Relaxed crystal structures

Be3AlN3 (R3m), relaxed in r2SCAN:
{"group": "R3m", "cell": {"a": 2.95, "c": 21.916}, "sites": [["N", "3a", 0, 0, 0], ["Al", "3a", 0, 0, 0.1421], ["N", "3a", 0, 0, 0.2287], ["Be", "3a", 0, 0, 0.3043], ["Be", "3a", 0, 0, 0.7059], ["N", "3a", 0, 0, 0.7799], ["Be", "3a", 0, 0, 0.9055]]}

Be7SiN6 (Pc), relaxed in r2SCAN:
{"group": "Pc", "cell": {"a": 7.327, "b": 5.725, "c": 4.945, "beta": 102.8}, "sites": [["N", "2a", 0, 0.1223, 0], ["N", "2a", 0.0202, 0.6237, 0.0057], ["Be", "2a", 0.1148, 0.1274, 0.7061], ["Be", "2a", 0.1335, 0.6138, 0.7164], ["N", "2a", 0.3505, 0.1202, 0.7857], ["N", "2a", 0.365, 0.6261, 0.7852], ["Si", "2a", 0.4303, 0.1262, 0.1418], ["Be", "2a", 0.4317, 0.6258, 0.1438], ["N", "2a", 0.6755, 0.1259, 0.2246], ["N", "2a", 0.6805, 0.6263, 0.2284], ["Be", "2a", 0.7178, 0.1296, 0.9004], ["Be", "2a", 0.6591, 0.6143, 0.8943], ["Be", "2a", 0.9141, 0.1387, 0.3082], ["Be", "2a", 0.9099, 0.6124, 0.2994]]}

Be7SiN6 (R-3m), no spin, relaxed in r2SCAN:
{"group": "R-3m", "cell": {"a": 5.702, "c": 21.712}, "sites": [["N", "3a", 0, 0, 0], ["N", "9e", 0.5, 0, 0], ["Si", "6c", 0, 0, 0.1319], ["Be", "18h", 0.4954, 0.5046, 0.1225], ["N", "6c", 0, 0, 0.2149], ["N", "18h", 0.4999, 0.5001, 0.2215], ["Be", "6c", 0, 0, 0.2965], ["Be", "18h", 0.4994, 0.5006, 0.2993]]}

Be7SiN6 (P31m), relaxed in r2SCAN:
{"group": "P31m", "cell": {"a": 4.939, "c": 14.383}, "sites": [["N", "1a", 0, 0, 0], ["N", "2b", "1/3", "2/3", 0.0012], ["Be", "3c", 0.3298, 0, 0.0527], ["N", "3c", 0.3346, 0, 0.172], ["Si", "2b", "1/3", "2/3", 0.2116], ["Be", "1a", 0, 0, 0.2149], ["N", "2b", "1/3", "2/3", 0.3314], ["N", "1a", 0, 0, 0.3417], ["Be", "3c", 0.3419, 0, 0.3563], ["Si", "1a", 0, 0, 0.465], ["Be", "2b", "1/3", "2/3", 0.4729], ["N", "3c", 0.336, 0, 0.4918], ["Be", "3c", 0.338, 0, 0.6109], ["N", "1a", 0, 0, 0.6614], ["N", "2b", "1/3", "2/3", 0.6633], ["Be", "3c", 0.6692, 0, 0.7161], ["N", "3c", 0.6668, 0, 0.8319], ["Be", "1a", 0, 0, 0.8353], ["Be", "2b", "1/3", "2/3", 0.831], ["Be", "3c", 0.6641, 0, 0.9478]]}

MgBe2AlN3 (P63mc), relaxed in r2SCAN:
{"group": "P6_3mc", "cell": {"a": 2.981, "c": 15.293}, "sites": [["Mg", "2a", 0, 0, 0], ["N", "2b", "1/3", "2/3", 0.0978], ["Al", "2b", "1/3", "2/3", 0.6501], ["N", "2b", "1/3", "2/3", 0.769], ["Be", "2b", "1/3", "2/3", 0.292], ["Be", "2b", "1/3", "2/3", 0.8794], ["N", "2b", "1/3", "2/3", 0.4138]]}

Be7SiN6 (Pmn21), relaxed in r2SCAN:
{"group": "Pmn2_1", "cell": {"a": 2.85, "b": 14.399, "c": 4.934}, "sites": [["N", "2a", 0, -0.005, 0.0046], ["Si", "2a", 0, 0.8744, -0.0079], ["Be", "2a", 0, 0.132, -0.0014], ["N", "2a", 0, 0.8448, 0.3306], ["N", "2a", 0, 0.1648, 0.3292], ["Be", "2a", 0, 0.9809, 0.3453], ["Be", "2a", 0, 0.7241, 0.3357], ["Be", "2a", 0, 0.2829, 0.3309], ["N", "2a", 0, 0.3302, -0.002], ["N", "2a", 0, 0.668, 0], ["Be", "2a", 0, 0.3838, 0.6712], ["Be", "2a", 0, 0.6152, 0.66], ["N", "2a", 0, 0.4999, 0.6656], ["Be", "2a", 0, 0.5035, -0.001]]}

Be7GeN6 (R-3m), relaxed in r2SCAN:
{"group": "R-3m", "cell": {"a": 5.742, "c": 22.623}, "sites": [["N", "3a", 0, 0, 0], ["N", "9e", 0.5, 0, 0], ["Ge", "6c", 0, 0, 0.1316], ["Be", "18h", 0.4955, 0.5045, 0.114], ["N", "6c", 0, 0, 0.2181], ["N", "18h", 0.4945, 0.5055, 0.2262], ["Be", "6c", 0, 0, 0.2997], ["Be", "18h", 0.5014, 0.4986, 0.3002]]}

Be7SiN6 (Cm), relaxed in r2SCAN:
{"group": "Cm", "cell": {"a": 4.938, "b": 8.549, "c": 14.387, "beta": 90.07}, "sites": [["N", "2a", 0, 0, 0], ["N", "4b", 0, 0.3333, -0.0009], ["Be", "2a", 0.3306, 0, 0.0523], ["Be", "4b", 0.335, 0.3347, 0.0522], ["N", "2a", 0.3376, 0, 0.1709], ["N", "4b", 0.3326, 0.3318, 0.1708], ["Be", "2a", -0.0021, 0, 0.2152], ["Si", "4b", 0.0016, 0.3327, 0.2106], ["N", "2a", -0.0006, 0, 0.3374], ["N", "4b", -0.0016, 0.3344, 0.3313], ["Si", "2a", 0.3305, 0, 0.3701], ["Be", "4b", 0.3337, 0.3338, 0.3723], ["N", "2a", 0.3334, 0, 0.4916], ["N", "4b", 0.3308, 0.3327, 0.4951], ["Be", "2a", -0.0147, 0, 0.4834], ["Be", "4b", 0.0029, 0.3285, 0.5015], ["Be", "2a", 0.3252, 0, 0.6104], ["Be", "4b", 0.3356, 0.3373, 0.61], ["N", "2a", 0.0003, 0, 0.6646], ["N", "4b", -0.0024, 0.3343, 0.6603], ["Be", "2a", 0.6618, 0, 0.7158], ["Be", "4b", 0.6673, 0.332, 0.7157], ["N", "2a", 0.6655, 0, 0.8312], ["N", "4b", 0.6662, 0.333, 0.8312], ["Be", "2a", -0.0006, 0, 0.8294], ["Be", "4b", -0.0008, 0.3334, 0.8353], ["Be", "2a", 0.6682, 0, 0.9474], ["Be", "4b", 0.6654, 0.3342, 0.9474]]}

Be7SiN6 (Pmn21), relaxed in PBEsol:
{"group": "Pmn2_1", "cell": {"a": 2.853, "b": 14.345, "c": 4.938}, "sites": [["N", "2a", 0, -0.0037, 0.0046], ["Si", "2a", 0, 0.8747, -0.0104], ["Be", "2a", 0, 0.1297, -0.0026], ["N", "2a", 0, 0.8456, 0.3293], ["N", "2a", 0, 0.1646, 0.3258], ["Be", "2a", 0, 0.9799, 0.3446], ["Be", "2a", 0, 0.7248, 0.3344], ["Be", "2a", 0, 0.2829, 0.3288], ["N", "2a", 0, 0.3299, -0.0039], ["N", "2a", 0, 0.6682, -0.0016], ["Be", "2a", 0, 0.3836, 0.6702], ["Be", "2a", 0, 0.6153, 0.6571], ["N", "2a", 0, 0.4998, 0.6637], ["Be", "2a", 0, 0.5041, -0.0029]]}

Be7SiN6 (P31m), no spin, relaxed in r2SCAN:
{"group": "P31m", "cell": {"a": 4.897, "c": 15.184}, "sites": [["N", "1a", 0, 0, 0], ["N", "2b", "1/3", "2/3", -0.0062], ["Be", "3c", 0.3436, 0, 0.0423], ["N", "3c", 0.3391, 0, 0.1565], ["Si", "2b", "1/3", "2/3", 0.1995], ["Be", "1a", 0, 0, 0.155], ["N", "2b", "1/3", "2/3", 0.312], ["N", "1a", 0, 0, 0.3607], ["Be", "3c", 0.3319, 0, 0.3394], ["Si", "1a", 0, 0, 0.4758], ["Be", "2b", "1/3", "2/3", 0.5052], ["N", "3c", 0.3337, 0, 0.512], ["Be", "3c", 0.3297, 0, 0.6229], ["N", "1a", 0, 0, 0.6773], ["N", "2b", "1/3", "2/3", 0.6745], ["Be", "3c", 0.6624, 0, 0.723], ["N", "3c", 0.6672, 0, 0.8338], ["Be", "1a", 0, 0, 0.8239], ["Be", "2b", "1/3", "2/3", 0.8321], ["Be", "3c", 0.6701, 0, 0.9426]]}
